Relaxed structures: P2/c YTaO4(001) on R-3m CdCN2(01-12)

2 cells of YTaO4(001) on 3 of CdCN2(01-12), with [100] along [01-1-1]; the film is strained by +3.2% and −2.4% in the plane and −0.3% along its normal. The learned potential PET-MAD placed the film on the substrate, for up to three pairs of terminations. DFT then relaxed up to 6 Å on each side of the interface, with the rest of the substrate held and the rest of the film rigid, and the same atoms of each slab alone.

The interface (21 C, 21 Cd, 42 N, 56 O, 14 Ta and 14 Y atoms), relaxed in r2SCAN+rVV10:
168
Lattice="0 5.2726 0 -10.5986 0 0 0 0 50.4" pbc="T T F"
N -8.829 1.879 6.608
N -5.296 1.879 6.608
N -1.763 1.879 6.608
C -8.829 0.704 6.921
C -5.296 0.704 6.921
C -1.764 0.704 6.921
Cd -10.595 3.27 7.007
Cd -7.062 3.27 7.007
Cd -3.53 3.27 7.007
N -8.83 4.783 7.258
N -5.297 4.783 7.258
N -1.764 4.783 7.258
N -7.067 3.132 9.36
N -3.534 3.132 9.36
N -0.001 3.132 9.36
Cd -8.833 4.621 9.697
Cd -5.3 4.621 9.697
Cd -1.768 4.621 9.697
C -7.066 1.978 9.767
C -3.533 1.978 9.767
C 0 1.978 9.767
N -7.065 0.822 10.175
N -3.532 0.822 10.175
N 0.001 0.822 10.175
N -8.832 4.309 12.057
N -5.299 4.309 12.057
N -1.766 4.309 12.057
Cd -7.066 0.538 12.533
Cd -3.533 0.538 12.533
Cd 0 0.538 12.533
C -8.832 3.175 12.533
C -5.299 3.175 12.533
C -1.766 3.175 12.533
N -8.832 2.04 13.009
N -5.299 2.04 13.009
N -1.766 2.04 13.009
N -7.066 0.22 14.879
N -3.533 0.22 14.879
N 0 0.22 14.879
Cd -8.832 1.722 15.354
Cd -5.299 1.722 15.354
Cd -1.766 1.722 15.354
C -7.066 4.358 15.354
C -3.533 4.358 15.354
C 0 4.358 15.354
N -7.066 3.224 15.83
N -3.533 3.224 15.83
N 0 3.224 15.83
N -8.832 1.403 17.7
N -5.299 1.403 17.7
N -1.766 1.403 17.7
C -8.832 0.269 18.176
C -5.299 0.269 18.176
C -1.766 0.269 18.176
Cd -7.066 2.905 18.176
Cd -3.533 2.905 18.176
Cd 0 2.905 18.176
N -8.832 4.407 18.652
N -5.299 4.407 18.652
N -1.766 4.407 18.652
N -10.587 2.643 20.514
N -7.1 2.58 20.534
N -3.528 2.574 20.489
C -3.582 1.44 20.954
C -10.571 1.499 20.961
Cd -8.826 4.117 21.018
Cd -5.309 4.055 20.971
Cd -1.777 4.129 20.96
C -7.068 1.474 21.067
N -3.63 0.306 21.421
N -10.559 0.358 21.411
N -7.038 0.36 21.589
N -1.792 3.898 23.242
N -5.313 3.485 23.258
N -8.837 3.93 23.387
C -1.823 2.719 23.634
Cd -0.08 0.129 23.756
C -5.275 2.411 23.826
Cd -3.496 5.244 23.777
Cd -6.953 5.139 23.867
N -1.853 1.578 24.022
C -9.079 2.898 24.022
N -5.221 1.332 24.456
N -9.331 1.888 24.654
O -0.289 4.718 25.96
O -7.765 5.221 26.024
O -3.017 0.03 26.128
O -5.51 3.56 26.053
Y -4.34 1.726 26.804
Y -9.434 1.217 26.874
Ta -6.769 4.178 27.189
Ta -1.689 4.531 27.16
O -2.502 2.809 27.484
O -7.817 2.643 27.639
O -5.708 0.308 28.16
O -0.499 0.403 28.311
O -0.063 3.164 28.396
O -5.332 3.073 28.558
O -8.418 0.059 28.659
O -3.064 0.152 28.722
Y -6.932 1.763 29.592
Y -1.607 1.858 29.581
Ta -9.806 4.371 29.59
Ta -4.453 4.442 29.604
O -8.594 3.152 30.357
O -3.275 3.208 30.373
O -5.169 0.538 30.816
O -10.458 0.491 30.863
O -5.824 3.413 31.028
O -0.535 3.375 31.012
O -7.741 0.697 31.428
O -2.442 0.697 31.428
Y -9.417 2.113 32.234
Y -4.118 2.113 32.234
Ta -6.566 4.767 32.229
Ta -1.267 4.767 32.229
O -7.756 3.543 33.02
O -2.457 3.543 33.02
O -5.822 0.839 33.482
O -0.523 0.839 33.482
O -10.496 3.712 33.594
O -5.197 3.712 33.594
O -8.566 1.01 34.058
O -3.266 1.01 34.058
Y -6.906 2.437 34.845
Y -1.607 2.437 34.845
Ta -9.754 5.056 34.847
Ta -4.455 5.056 34.847
O -8.581 3.853 35.65
O -3.281 3.853 35.65
O -10.473 1.139 36.112
O -5.174 1.139 36.112
O -5.85 4.034 36.207
O -0.55 4.034 36.207
O -7.741 1.318 36.67
O -2.442 1.318 36.67
Ta -6.566 0.116 37.472
Ta -1.267 0.116 37.472
Y -9.417 2.733 37.477
Y -4.118 2.733 37.477
O -7.756 4.163 38.262
O -2.457 4.163 38.262
O -5.788 1.472 38.662
O -0.488 1.472 38.662
O -10.511 4.339 38.905
O -5.211 4.339 38.905
O -8.515 1.609 39.299
O -3.215 1.609 39.299
Ta -9.729 0.44 40.102
Ta -4.43 0.44 40.102
Y -6.898 3.067 40.107
Y -1.599 3.067 40.107
O -8.505 4.527 40.922
O -3.206 4.527 40.922
O -10.566 1.803 41.184
O -5.266 1.803 41.184
O -5.717 4.589 41.662
O -0.418 4.589 41.662
O -7.823 2.019 41.999
O -2.524 2.019 41.999
Ta -6.691 0.675 42.724
Ta -1.392 0.675 42.724
Y -9.426 3.283 42.708
Y -4.127 3.283 42.708
O -7.859 4.812 43.597
O -2.559 4.812 43.597
O -5.523 1.604 43.788
O -0.224 1.604 43.788

The strained slab of P2/c YTaO4(001) alone (56 O, 14 Ta and 14 Y atoms), relaxed in r2SCAN+rVV10:
84
Lattice="0 5.2726 0 -10.5986 0 0 0 0 32" pbc="T T F"
O -5.54 3.268 7.069
O -0.241 3.268 7.069
O -7.861 0.048 7.267
O -2.562 0.048 7.268
Y -9.438 1.564 8.131
Y -4.138 1.564 8.131
Ta -6.703 4.177 8.146
Ta -1.404 4.177 8.146
O -7.845 2.827 8.851
O -2.546 2.827 8.851
O -5.732 0.274 9.205
O -0.432 0.274 9.205
O -10.591 3.059 9.659
O -5.292 3.059 9.659
O -8.514 0.317 9.927
O -3.215 0.317 9.927
Y -6.906 1.791 10.739
Y -1.607 1.791 10.739
Ta -9.749 4.414 10.753
Ta -4.45 4.414 10.753
O -8.539 3.235 11.544
O -3.239 3.235 11.544
O -10.511 0.526 11.953
O -5.212 0.526 11.953
O -5.809 3.397 12.181
O -0.509 3.397 12.181
O -7.751 0.693 12.578
O -2.452 0.693 12.578
Y -9.427 2.108 13.384
Y -4.128 2.108 13.384
Ta -6.576 4.763 13.379
Ta -1.277 4.763 13.379
O -7.767 3.538 14.17
O -2.467 3.538 14.17
O -5.832 0.835 14.632
O -0.533 0.835 14.632
O -10.507 3.708 14.744
O -5.207 3.708 14.744
O -8.576 1.006 15.208
O -3.276 1.006 15.208
Y -6.917 2.433 15.995
Y -1.617 2.433 15.995
Ta -9.764 5.052 15.997
Ta -4.465 5.052 15.997
O -8.591 3.849 16.8
O -3.292 3.849 16.8
O -10.483 1.135 17.262
O -5.184 1.135 17.262
O -5.86 4.03 17.357
O -0.561 4.03 17.357
O -7.751 1.314 17.82
O -2.452 1.314 17.82
Ta -6.576 0.111 18.622
Ta -1.277 0.111 18.622
Y -9.427 2.729 18.627
Y -4.128 2.729 18.627
O -7.767 4.159 19.412
O -2.467 4.159 19.412
O -5.798 1.468 19.812
O -0.498 1.468 19.812
O -10.521 4.335 20.055
O -5.221 4.335 20.055
O -8.525 1.605 20.449
O -3.225 1.605 20.449
Ta -9.739 0.435 21.252
Ta -4.44 0.435 21.252
Y -6.908 3.063 21.257
Y -1.609 3.063 21.257
O -8.516 4.523 22.072
O -3.216 4.523 22.072
O -10.576 1.798 22.334
O -5.276 1.798 22.334
O -5.727 4.585 22.812
O -0.428 4.585 22.812
O -7.833 2.015 23.149
O -2.534 2.015 23.149
Ta -6.701 0.671 23.874
Ta -1.402 0.671 23.874
Y -9.436 3.279 23.858
Y -4.137 3.279 23.858
O -7.869 4.807 24.747
O -2.57 4.807 24.747
O -5.533 1.6 24.938
O -0.234 1.6 24.938
